Relaxed structures: Fm-3m Ir(111) on Im-3m Nb(111)

3 cells of Ir(111) on 1 of Nb(111), with [11-2] along [10-1]; the film is strained by −0.8% and −0.8% in the plane and +0.5% along its normal. The learned potential PET-MAD placed the film on the substrate, for up to three pairs of terminations. DFT then relaxed up to 6 Å on each side of the interface, with the rest of the substrate held and the rest of the film rigid, and the same atoms of each slab alone.

The interface (Ir18Nb13), relaxed in r2SCAN+rVV10:
31
Lattice="4.6588 0 0 -2.3294 4.0346 0 0 0 38.4" pbc="T T F"
Nb 4.655 0.001 7.256
Nb 2.33 1.345 7.95
Nb 0.002 2.69 8.76
Nb 4.656 0.001 9.823
Nb 2.326 1.345 10.738
Nb -0.001 2.69 11.697
Nb 0 0 12.641
Nb 2.317 1.355 13.574
Nb -0.02 2.705 14.545
Nb 4.642 0.015 15.392
Nb 2.34 1.352 16.55
Nb 0.039 2.679 17.507
Nb -2.234 4 18.036
Ir 1.164 1.833 19.909
Ir 3.354 0.457 20.042
Ir -1.16 3.067 20.132
Ir 0.363 0.461 22.282
Ir 2.701 1.803 22.318
Ir 0.404 3.133 22.293
Ir 1.929 0.448 24.515
Ir -0.397 1.804 24.511
Ir 1.938 3.152 24.507
Ir 3.481 0.449 26.738
Ir 1.152 1.794 26.738
Ir -1.177 3.139 26.738
Ir 0.378 0.447 28.946
Ir 2.707 1.792 28.946
Ir 0.378 3.137 28.946
Ir 1.929 0.445 31.122
Ir -0.401 1.79 31.122
Ir 1.929 3.135 31.122

The strained slab of Fm-3m Ir(111) alone (Ir18), relaxed in r2SCAN+rVV10:
18
Lattice="4.6588 0 0 -2.3294 4.0346 0 0 0 25.6" pbc="T T F"
Ir 3.543 0.476 7.297
Ir 1.214 1.82 7.297
Ir -1.116 3.165 7.297
Ir 0.441 0.482 9.475
Ir 2.77 1.827 9.475
Ir 0.441 3.172 9.475
Ir 1.997 0.489 11.684
Ir -0.332 1.834 11.684
Ir 1.997 3.179 11.684
Ir 3.543 0.48 13.921
Ir 1.213 1.825 13.921
Ir -1.116 3.17 13.921
Ir 0.439 0.478 16.128
Ir 2.769 1.823 16.128
Ir 0.439 3.168 16.128
Ir 1.99 0.476 18.304
Ir -0.339 1.821 18.304
Ir 1.99 3.166 18.304
